Relaxed surfaces of ZnPbO3 (R-3)

Miller indices refer to the conventional cell with roughly a = 5.5 Å, c = 14.3 Å. A slab's termination, or an adsorbate's site, needn't be the most stable one. Unless it was free, the lattice is the bulk crystal's, which may come from another functional.

A (01-12) slab with Pb4O4 beyond the crystal's formula (16 O, 8 Pb and 4 Zn atoms), relaxed in r2SCAN+rVV10:
28
Lattice="5.4475 0 0 0 5.6746 0 0 0 27.9195" pbc="T T F"
Pb 0.044 4.1 8.728
Pb 2.648 1.895 8.815
O 2.24 4.288 9.158
O 0.512 1.965 9.263
O 3.424 1.194 10.788
O 4.702 3.983 10.813
Zn 5.347 1.837 11.15
Pb 2.74 4.836 11.144
O 1.068 0.411 11.967
O 1.657 3.219 12.058
Zn 2.685 1.692 12.86
Pb 0.033 4.468 12.884
O 4.593 2.393 13.088
O 3.54 5.283 13.21
O 1.908 1.282 14.709
O 0.855 4.171 14.831
Pb 5.415 2.097 15.036
Zn 2.763 4.873 15.06
O 3.79 3.346 15.862
O 4.38 0.479 15.952
Pb 2.707 1.729 16.776
Zn 0.101 4.727 16.77
O 0.745 2.582 17.106
O 2.024 5.371 17.131
O 4.936 4.6 18.656
O 3.208 2.277 18.761
Pb 2.8 4.67 19.105
Pb 5.404 2.465 19.192

A (01-12) slab with Pb4O6 beyond the crystal's formula (18 O, 8 Pb and 4 Zn atoms), relaxed in r2SCAN+rVV10:
30
Lattice="5.4475 0 0 0 5.6746 0 0 0 27.9195" pbc="T T F"
O 3.68 2.508 7.683
Pb 5.205 3.952 8.488
Pb 2.605 1.407 8.94
O 2.247 4.996 9.067
O 0.684 2.088 9.324
O 4.627 3.901 10.761
O 3.527 1.145 10.872
Pb 2.705 4.749 11.136
Zn 5.405 1.858 11.162
O 1.073 0.368 11.965
O 1.618 3.15 12.024
Pb 5.434 4.447 12.848
Zn 2.72 1.648 12.855
O 4.604 2.378 13.133
O 3.497 5.24 13.206
O 1.95 1.325 14.714
O 0.844 4.187 14.787
Pb 0.014 2.118 15.071
Zn 2.727 4.917 15.065
O 3.83 3.415 15.895
O 4.375 0.522 15.955
Pb 2.742 1.816 16.783
Zn 0.042 4.707 16.757
O 1.92 5.419 17.048
O 0.821 2.663 17.159
O 4.763 4.476 18.596
O 3.2 1.569 18.852
Pb 2.843 5.157 18.98
Pb 0.242 2.613 19.431
O 1.768 4.056 20.237

A (01-12) slab with Pb8O12 beyond the crystal's formula (36 O, 16 Pb and 8 Zn atoms), relaxed in r2SCAN+rVV10:
60
Lattice="7.8662 0 0 0.3211 7.8596 0 0 0 28.6057" pbc="T T F"
O 0.208 0.146 7.89
Pb 7.393 2.302 8.505
Pb 2.723 7.508 8.734
O 1.34 5.643 8.76
Pb 3.401 3.259 9.211
Pb 7.211 6.894 9.191
O 5.437 5.771 9.319
O 1.56 1.886 9.43
O 6.039 0.973 9.606
O 1.76 4.715 9.786
O 2.502 7.394 11.035
O 3.611 2.384 11.216
O 6.405 3.379 11.161
O 7.622 6.277 11.201
Zn 5.445 1.493 11.433
Pb 5.634 5.336 11.429
Pb 1.58 1.543 11.561
Zn 1.555 5.442 11.621
O 5.422 7.485 12.216
O 3.683 5.098 12.27
O 7.511 1.161 12.361
O 1.347 3.57 12.413
Pb 3.562 7.158 13.136
Pb 7.263 3.228 13.213
Zn 3.429 3.289 13.212
Zn 7.429 7.211 13.175
O 5.214 2.404 13.532
O 6.487 5.193 13.54
O 1.447 6.38 13.461
O 2.483 1.233 13.571
O 6.668 7.552 15.034
O 7.704 2.404 15.145
O 2.664 3.591 15.066
O 3.936 6.38 15.074
Zn 1.721 1.573 15.43
Zn 5.721 5.495 15.394
Pb 1.887 5.556 15.393
Pb 5.589 1.626 15.47
O 7.804 5.215 16.193
O 1.64 7.624 16.244
O 5.468 3.686 16.336
O 3.728 1.299 16.39
Zn 7.596 3.342 16.985
Pb 7.57 7.241 17.045
Pb 3.516 3.449 17.177
Zn 3.705 7.291 17.173
O 1.529 2.508 17.404
O 2.745 5.405 17.445
O 5.54 6.4 17.389
O 6.648 1.39 17.571
O 7.391 4.07 18.82
O 3.111 7.811 18.999
O 7.59 6.898 19.176
O 3.713 3.014 19.287
Pb 1.94 1.891 19.415
Pb 5.749 5.525 19.395
O 7.811 3.142 19.846
Pb 6.428 1.276 19.872
Pb 1.757 6.483 20.101
O 0.755 0.779 20.716

A (01-12) slab with PbZnO beyond the crystal's formula (16 O, 6 Pb and 6 Zn atoms), relaxed in r2SCAN+rVV10:
28
Lattice="5.4475 0 0 0 5.6746 0 0 0 24.4812" pbc="T T F"
Pb 5.294 4.455 6.965
O 4.74 2.294 7.417
O 3.287 5.053 7.56
Zn 3.215 1.249 7.679
O 1.939 1.382 9.09
O 0.702 4.255 9.053
Zn 2.583 4.799 9.404
Pb 0.041 2.246 9.45
O 4.369 0.618 10.261
O 3.79 3.487 10.301
Zn 5.389 4.774 11.122
Pb 2.754 1.844 11.163
O 1.854 5.463 11.377
O 0.815 2.654 11.51
O 4.633 4.355 12.971
O 3.594 1.547 13.104
Pb 2.693 5.166 13.318
Zn 0.058 2.236 13.359
O 1.078 0.717 14.22
O 1.657 3.523 14.181
Pb 5.407 4.764 15.031
Zn 2.865 2.211 15.078
O 4.745 2.755 15.429
O 3.509 5.627 15.392
Zn 2.233 0.086 16.802
O 2.161 1.957 16.921
O 0.707 4.716 17.064
Pb 0.154 2.555 17.516

A (01-12) slab with Pb2Zn2O2 beyond the crystal's formula (38 O, 14 Pb and 14 Zn atoms), relaxed in r2SCAN+rVV10:
66
Lattice="5.6746 0 0 0 10.8951 0 0 0 28.408" pbc="T T F"
Pb 4.384 0.241 7.057
O 2.233 0.71 7.53
O 5.069 2.236 7.749
Zn 1.293 2.314 7.86
Pb 1.853 5.89 8.607
O 1.884 3.686 9.016
O 4.141 10.016 9.004
O 1.188 8.766 9.149
Pb 2.088 10.671 9.487
Zn 4.799 2.416 9.622
Zn 4.896 8.273 9.636
O 3.416 6.939 10.012
O 0.417 6.414 10.213
O 0.533 1.045 10.279
O 3.331 1.457 10.392
Pb 1.874 2.897 11.055
Pb 1.824 7.924 11.12
O 5.371 3.56 11.201
Zn 4.564 5.503 11.173
Zn 4.688 10.834 11.176
O 5.422 8.981 11.466
O 2.636 9.903 11.494
O 2.762 4.688 11.612
O 4.322 0.785 12.971
O 1.519 1.918 12.976
O 4.397 6.245 13.049
O 1.583 7.276 13.101
Zn 2.271 10.89 13.244
Pb 5.141 2.745 13.259
Zn 2.364 5.428 13.409
Pb 5.189 8.162 13.406
O 0.777 4.361 14.105
O 0.823 9.808 14.149
O 3.619 3.811 14.303
O 3.572 9.258 14.259
Pb 4.881 0.01 15.002
Zn 2.032 2.743 14.999
Pb 4.929 5.426 15.149
Zn 2.124 8.176 15.164
O 2.812 0.896 15.307
O 5.673 1.927 15.359
O 2.876 6.253 15.432
O 0.073 7.386 15.437
O 1.633 3.483 16.796
O 1.759 9.163 16.914
O 4.648 10.085 16.942
Zn 5.505 2.668 17.235
O 4.699 4.611 17.208
Zn 5.382 8.232 17.232
Pb 2.571 0.247 17.288
Pb 2.521 5.275 17.353
O 1.064 6.714 18.016
O 3.862 7.126 18.129
O 3.978 1.757 18.195
O 0.979 1.233 18.396
Zn 5.271 5.756 18.786
Zn 5.174 10.793 18.772
Pb 2.308 8.395 18.921
O 3.207 10.3 19.259
O 2.511 4.486 19.392
O 0.254 9.051 19.404
Pb 2.543 2.282 19.801
Zn 3.102 5.858 20.548
O 5.001 5.935 20.659
O 2.162 7.461 20.879
Pb 0.012 7.93 21.351
